Relaxed structures: amorphous Zn51In49 oxide

A learned potential made each cell by melting and quenching, and DFT then relaxed it at 0 K.

A cell of the glass, with its volume free (In22O56Zn23), relaxed in r2SCAN+rVV10:
101
Lattice="10.9244 0 0 0 10.9244 0 0 0 10.9244" pbc="T T T"
O 9.799 5.134 0.006
O 9.03 1.847 0.076
In 5.227 1.47 0.182
Zn 5.778 6.459 0.2
Zn 8.055 0.035 0.27
O 6.169 10.445 0.418
O 3.575 0.229 0.589
In 8.114 3.832 0.576
O 3.945 3.069 1.066
Zn 2.665 7.415 1.127
Zn 0.302 4.909 1.216
O 2.24 5.455 1.182
O 6.525 5.076 1.262
O 4.711 7.649 1.341
Zn 4.643 9.617 1.282
In 2.277 1.782 1.395
O 6.625 2.31 1.478
Zn 10.862 9.172 1.508
O 0.954 0.117 1.637
In 10.24 1.362 1.729
O 9.159 10.39 1.7
O 0.633 3.061 1.991
O 1.574 8.459 2.274
In 5.379 3.842 2.458
O 8.76 3.863 2.659
O 0.168 5.52 3.077
Zn 7.714 2.276 3.168
O 4.282 9.763 3.17
In 2.197 10.177 3.279
In 2.228 5.155 3.354
O 2.77 1.28 3.473
In 5.05 7.749 3.5
In 8.554 10.079 3.684
O 9.924 1.531 3.845
O 10.254 8.856 3.751
In 10.572 3.597 3.898
O 3.899 4.036 3.932
O 3.23 6.809 3.903
O 6.838 8.938 3.909
Zn 10.484 7.003 4.061
O 7.251 0.779 4.224
Zn 7.891 4.953 4.247
O 6.476 3.474 4.302
O 6.219 6.178 4.34
Zn 5.602 10.591 4.278
O 1.44 3.868 5.035
In 2.955 2.414 5.163
O 8.867 6.492 5.156
Zn 7.317 7.64 5.309
O 1.836 9.719 5.33
O 9.185 3.717 5.491
Zn 10.889 9.455 5.545
In 4.957 5.092 5.594
O 4.658 8.248 5.639
Zn 6.172 2.105 5.707
In 2.605 7.637 5.714
O 9.211 10.453 5.717
O 0.733 6.577 5.767
In 9.103 1.602 5.85
O 5.129 0.438 6.015
O 4.628 3.176 6.586
Zn 1.426 4.927 6.788
O 3.349 5.794 6.778
Zn 10.006 6.903 6.75
O 2.257 1.504 6.955
O 7.52 2.324 7.13
O 7.328 8.592 7.055
In 5.315 9.487 7.111
O 6.633 5.327 7.204
Zn 2.31 10.391 7.187
In 8.653 4.271 7.45
O 10.435 8.699 7.443
Zn 4.173 1.469 7.702
O 2.301 8.373 7.658
In 8.85 9.966 7.727
O 10.911 3.757 7.828
O 9.827 1.091 7.877
Zn 6.943 6.981 8.232
O 9.297 6.095 8.35
O 4.064 10.581 8.378
In 0.79 1.832 8.539
In 5.733 3.979 8.529
In 3.448 6.927 8.719
O 5.256 8.055 8.714
Zn 8.283 1.746 9.004
O 1.285 10.695 8.986
O 1.806 5.531 9.104
In 0.781 8.628 9.165
O 7.676 10.664 9.244
O 4.763 2.384 9.327
Zn 10.88 5.035 9.294
O 7.667 3.652 9.398
O 4.631 5.389 9.748
Zn 6.39 9.137 9.922
Zn 2.975 10.224 9.949
O 7.286 7.364 10.18
O 1.692 2.585 10.283
O 2.608 8.269 10.285
In 2.952 4.251 10.449
Zn 9.125 6.925 10.353
O 10.364 8.332 10.693

A cell of the glass, with its volume free (In22O56Zn23), relaxed in r2SCAN+rVV10:
101
Lattice="10.8747 0 0 0 10.8747 0 0 0 10.8747" pbc="T T T"
O 1.149 2.62 0.009
In 10.608 7.01 0.133
O 2.773 8.12 0.056
O 4.356 1.383 0.219
Zn 7.843 8.901 0.429
Zn 7.383 2.69 0.777
In 2.845 5.901 0.906
O 1.843 10.606 0.86
O 4.816 6.668 0.996
Zn 10.642 10.483 1.009
Zn 5.528 0.154 1.239
In 2.561 1.687 1.176
In 10.555 3.49 1.426
O 6.41 4.389 1.465
O 7.423 7.345 1.489
O 0.135 8.471 1.578
O 8.795 10.044 1.61
O 10.013 5.697 1.73
O 3.256 3.984 1.799
O 6.83 1.324 2.029
In 2.208 8.854 2.027
O 10.632 1.343 2.174
In 8.034 5.503 2.279
O 4.51 9.604 2.391
O 8.659 3.447 2.549
Zn 8.732 0.778 2.703
Zn 4.903 4.414 2.7
In 5.802 7.864 2.746
O 2.275 6.804 2.939
Zn 0.423 6.09 3.14
Zn 9.196 8.768 3.09
O 2.752 1.507 3.235
O 0.574 4.072 3.263
Zn 2.362 3.427 3.489
Zn 7.003 2.646 3.569
O 5.03 6.167 3.729
Zn 0.741 0.741 3.756
O 7.405 8.513 3.931
O 1.898 9.846 3.914
In 3.82 10.746 4.099
Zn 9.861 3.207 4.263
O 5.407 3.353 4.294
O 10.343 7.397 4.262
O 9.988 10.23 4.297
O 7.761 5.33 4.376
O 8.429 1.726 4.464
Zn 3.258 6.295 4.621
O 2.842 4.25 5.16
In 0.494 8.974 5.279
O 0.309 1.894 5.353
In 5.972 5.26 5.435
O 4.886 9.472 5.415
In 9.03 6.419 5.57
Zn 6.817 9.016 5.63
O 10.188 4.606 5.704
Zn 4.127 2.73 5.767
In 9.23 0.547 5.938
O 3.312 0.899 5.96
Zn 1.168 4.494 5.992
O 4.218 6.24 6.368
O 7.028 7.061 6.527
O 2.006 8.225 6.495
O 5.349 3.843 6.939
In 3.449 9.694 6.938
O 7.945 9.969 6.907
O 0.091 10.477 6.899
In 1.44 1.368 7.077
Zn 9.68 3.498 7.209
O 9.875 7.462 7.2
O 8.641 1.861 7.493
Zn 5.268 7.289 7.495
Zn 3.722 4.859 7.71
O 1.667 5.327 7.685
O 8.192 4.678 7.798
Zn 1.002 7.097 7.811
In 6.871 2.826 7.88
O 2.949 2.789 8.011
O 5.776 1.033 8.175
O 0.274 2.772 8.256
O 4.877 8.992 8.331
In 8.045 6.821 8.423
In 9.933 9.404 8.367
O 2.535 10.812 8.527
In 6.706 10.145 8.619
In 3.995 1.387 9.104
O 6.01 6.704 9.256
O 0.509 8.173 9.347
In 1.669 4.021 9.376
O 8.187 8.796 9.363
Zn 8.642 4.297 9.717
Zn 10.451 1.7 9.751
O 3.668 4.93 9.75
O 6.721 3.431 9.878
O 10.549 10.721 9.893
Zn 1.666 9.694 9.971
O 8.99 6.109 10.087
In 4.771 8.175 10.379
In 5.599 5.072 10.532
O 9.232 2.838 10.75
O 6.088 9.769 10.72
O 1.076 5.411 10.844

A cell of the glass, with its volume free (In22O56Zn23), relaxed in r2SCAN+rVV10:
101
Lattice="10.892 0 0 0 10.892 0 0 0 10.892" pbc="T T T"
O 5.223 2.594 0.089
O 7.908 2.838 0.102
In 2.182 7.712 0.089
O 10.201 4.816 0.205
O 10.673 2.063 0.285
O 6.229 5.536 0.402
O 2.593 9.812 0.372
O 5.5 10.686 0.519
In 1.029 3.712 0.655
O 4.128 7.426 0.763
Zn 3.912 3.676 0.914
Zn 7.671 6.893 0.926
In 6.838 1.292 1.012
O 2.483 2.234 1.175
O 0.033 10.421 1.178
Zn 8.797 3.968 1.389
Zn 4.738 9.207 1.446
In 10.594 6.534 1.701
O 9.155 8.227 1.67
Zn 10.094 1.144 2.008
O 6.392 8.086 2.096
O 8.718 5.69 2.237
O 1.473 7.57 2.208
O 8.304 0.302 2.254
In 5.135 6.371 2.337
In 1.702 9.706 2.25
O 0.825 4.785 2.535
O 4.084 4.558 2.624
O 6.092 1.912 2.895
O 9.163 2.78 2.92
Zn 2.375 1.983 3.018
In 7.924 9.227 3.028
O 3.845 9.841 3.212
Zn 2.429 5.499 3.518
O 0.597 1.592 3.712
Zn 7.83 1.594 3.907
O 6.437 5.617 3.932
In 5.475 3.605 4.031
In 10.725 3.58 4.012
In 5.026 0.469 4.054
Zn 8.356 5.934 4.1
O 3.783 6.832 4.061
O 3.755 2.184 4.268
O 1.332 9.742 4.252
O 6.952 10.41 4.441
O 9.005 7.872 4.472
Zn 10.761 8.608 4.836
In 3.06 8.589 4.951
O 1.501 4.419 5.087
O 7.116 2.883 5.269
O 9.528 4.838 5.336
Zn 0.835 0.442 5.361
In 5.391 6.375 5.624
O 4.549 4.476 5.738
O 1.282 7.452 5.726
Zn 2.89 3.201 5.786
O 4.972 8.328 6.109
O 5.201 0.528 6.158
Zn 6.359 9.773 6.21
O 10.574 10.021 6.335
O 2.044 1.476 6.416
In 0.341 5.669 6.356
Zn 8.641 7.729 6.373
In 7.927 4.065 6.787
O 7.236 6.275 6.78
O 2.775 9.453 6.982
O 7.803 9.208 7.347
In 3.554 0.426 7.483
Zn 6.409 1.526 7.539
O 10.148 7.178 7.502
Zn 4.829 4.164 7.639
In 0.909 8.629 7.642
O 8.319 1.634 7.659
O 3.015 3.55 7.832
In 9.323 10.722 7.927
Zn 4.077 8.145 7.967
Zn 1.476 2.439 8.108
O 6.395 3.426 8.239
O 0.66 4.878 8.258
O 4.551 6.007 8.369
Zn 7.182 7.508 8.423
O 10.839 1.467 8.588
O 8.9 4.382 8.56
O 5.28 0.476 8.744
In 2.576 5.369 8.83
O 2.344 7.521 8.853
O 5.603 8.369 9.178
O 10.881 9.746 9.168
O 2.627 1.086 9.293
In 9.966 5.998 9.336
In 9.303 2.542 9.452
Zn 6.416 10.061 9.676
O 8.278 10.579 9.947
O 8.347 7.324 9.964
Zn 6.438 3.909 10.147
Zn 5.185 6.695 10.144
In 1.004 0.402 10.361
Zn 4.202 1.024 10.414
O 0.14 7.366 10.646
In 9.588 9.101 10.742
O 2.6 4.942 10.859

A cell of the glass, with its volume free (In22O56Zn23), relaxed in r2SCAN+rVV10:
101
Lattice="10.8251 0 0 0 10.8251 0 0 0 10.8251" pbc="T T T"
In 0.374 8.85 0
Zn 0.905 3.565 0.137
O 2.132 5.05 0.125
O 6.501 5.21 0.214
Zn 4.195 5.204 0.31
In 6.732 3.101 0.459
O 4.349 7.384 0.796
O 2.178 9.834 0.775
O 1.993 2.04 0.865
In 9.765 6.118 0.984
O 6.977 9.065 1.126
O 10.215 10.441 1.259
In 6.349 7.028 1.405
O 8.502 2.482 1.51
O 0.629 7.336 1.582
In 3.832 2.482 1.752
O 5.868 1.872 2.04
In 1.982 5.651 2.15
In 3.245 8.624 2.141
In 1.376 0.517 2.156
O 0.091 4.587 2.213
O 8.216 6.479 2.236
O 3.866 4.54 2.262
In 6.403 10.506 2.448
Zn 10.039 2.872 2.569
O 4.404 10.236 2.639
Zn 9.522 10.444 3.173
Zn 0.386 8.149 3.336
O 10.671 1.253 3.427
O 2.844 1.636 3.435
Zn 7.337 2.593 3.405
O 2.96 7.019 3.397
O 5.766 6.85 3.482
O 1.607 9.678 3.508
O 7.86 0.672 3.583
Zn 4.981 5.081 3.841
In 7.748 7.428 4.074
O 9.489 8.707 4.106
Zn 10.29 4.969 4.164
Zn 3.927 0.204 4.303
O 9.058 3.348 4.369
O 6.61 9.265 4.363
O 0.578 6.551 4.495
O 6.331 3.82 4.604
Zn 5.019 8.223 5.034
O 0.807 3.731 5.097
Zn 2.383 6.306 5.144
In 2.654 2.767 5.199
O 3.578 4.681 5.202
O 8.802 6.009 5.218
In 10.287 1.906 5.45
Zn 1.632 10.156 5.418
In 7.518 10.824 5.553
O 3.681 9.59 5.67
O 4.307 1.5 5.751
In 7.911 4.25 6.02
O 9.498 0.078 6.138
In 10.267 7.382 6.053
O 1.402 1.167 6.161
Zn 5.692 2.696 6.292
O 5.871 7.002 6.327
O 7.527 2.031 6.46
O 0.727 8.974 6.654
Zn 4.444 5.714 6.774
Zn 0.586 4.35 6.903
O 2.788 6.706 6.98
O 6.491 10.103 7.191
O 10.183 2.875 7.374
Zn 6.879 8.216 7.443
In 4.442 10.785 7.365
O 8.874 8.077 7.49
O 5.338 4.166 7.583
O 0.157 6.045 7.579
Zn 2.252 8.432 7.737
In 9.928 9.859 7.873
O 8.13 5.028 8.008
O 2.097 3.764 8.199
Zn 7.286 1.098 8.32
O 5.431 1.503 8.336
In 0.954 1.704 8.304
O 2.889 1.111 8.673
O 3.741 9.329 8.719
In 4.001 2.925 8.794
Zn 9.487 6.468 8.792
In 6.328 5.552 8.931
In 1.985 5.839 8.94
Zn 9.258 3.597 9.033
O 0.522 10.501 9.246
O 4.209 5.947 9.254
O 6.493 7.664 9.335
O 8.446 10.551 9.338
O 1.571 7.779 9.487
O 7.859 2.383 9.714
Zn 4.488 7.883 9.709
Zn 2.59 10.491 9.869
O 10.66 2.329 9.986
O 10.111 5.007 10.133
Zn 7.808 8.897 10.206
O 9.418 7.758 10.352
O 4.661 3.224 10.724
In 9.275 1.045 10.814

A cell of the glass, with its volume free (In22O56Zn23), relaxed in r2SCAN+rVV10:
101
Lattice="10.8109 0 0 0 10.8109 0 0 0 10.8109" pbc="T T T"
O 8.006 8.048 0.018
O 7.752 0.129 0.304
Zn 3.098 2.432 0.257
In 2.952 5.939 0.546
In 0.257 3.619 0.69
Zn 5.578 1.243 0.78
Zn 3.562 9.446 0.909
O 2.315 4.092 1.121
In 9.079 6.624 1.193
In 6.47 4.428 1.334
In 0.359 0.399 1.39
Zn 8.324 1.715 1.449
O 10.79 5.535 1.527
Zn 8.358 9.487 1.619
O 5.24 10.154 1.57
O 4.18 2.108 1.794
O 3.137 7.616 1.776
O 4.726 5.154 2.13
O 9.922 8.316 2.071
O 2.132 10.357 2.104
O 0.148 2.303 2.243
O 9.299 0.249 2.46
O 7.785 5.665 2.567
O 7.39 2.908 2.699
Zn 3.399 3.786 2.802
Zn 3.184 0.922 3.083
O 7.268 8.698 3.059
Zn 2.08 8.755 3.157
Zn 0.758 5.868 3.323
In 4.247 6.724 3.432
Zn 8.668 4.22 3.573
In 5.693 9.807 3.709
O 2.63 5.463 3.946
Zn 9.9 8.389 3.945
O 2.555 2.562 4.025
Zn 7.402 7.002 3.96
Zn 0.656 2.798 4.063
O 4.899 0.843 4.25
O 0.948 7.679 4.234
O 3.918 8.681 4.203
Zn 9.071 0.386 4.323
O 10.434 4.505 4.279
In 6.23 2.478 4.443
O 5.745 6.551 4.903
O 2.201 0.112 5.019
O 10.338 1.713 5.242
O 8.988 6.98 5.173
O 7.663 3.973 5.329
O 7.653 1.203 5.367
O 4.754 3.654 5.435
O 9.755 9.668 5.438
O 6.7 9.301 5.787
Zn 3.016 9.451 5.845
In 3.453 1.763 5.885
In 2.75 4.917 5.942
Zn 9.82 5.378 5.953
Zn 0.793 7.738 6.174
In 0.505 0.146 6.278
In 6.139 5.04 6.407
Zn 5.503 7.875 6.425
In 8.953 2.632 6.5
O 2.027 3.157 6.649
O 0.91 5.889 6.602
In 8.474 8.301 6.745
In 6.853 0.16 7.043
O 5.081 1.187 7.128
O 4.107 8.914 7.239
O 4.05 5.93 7.264
O 1.219 9.187 7.253
O 6.943 6.835 7.432
O 9.341 4.387 7.632
O 2.482 0.687 7.783
O 10.658 1.094 8.089
O 7.841 1.853 8.148
O 8.269 9.85 8.227
O 6.182 4.117 8.286
O 9.811 7.399 8.263
Zn 4.136 10.579 8.457
In 1.565 2.485 8.559
In 0.293 5.819 8.614
Zn 5.424 2.281 8.832
Zn 4.309 4.703 8.815
In 3.649 7.638 8.855
In 1.311 10.334 9.159
O 3.558 3.039 9.279
In 8.016 3.687 9.345
O 5.557 8.498 9.398
In 9.051 0.713 9.475
O 0.592 4.045 9.516
O 1.967 6.637 9.617
In 6.711 6.821 9.55
Zn 9.363 8.665 9.61
O 5.298 0.557 9.752
O 2.985 9.407 9.896
O 4.71 6.056 10.137
O 10.451 10.088 10.404
O 1.486 1.368 10.554
O 7.847 5.365 10.609
Zn 6.269 9.779 10.563
O 9.288 2.535 10.703
O 6.444 2.887 10.78
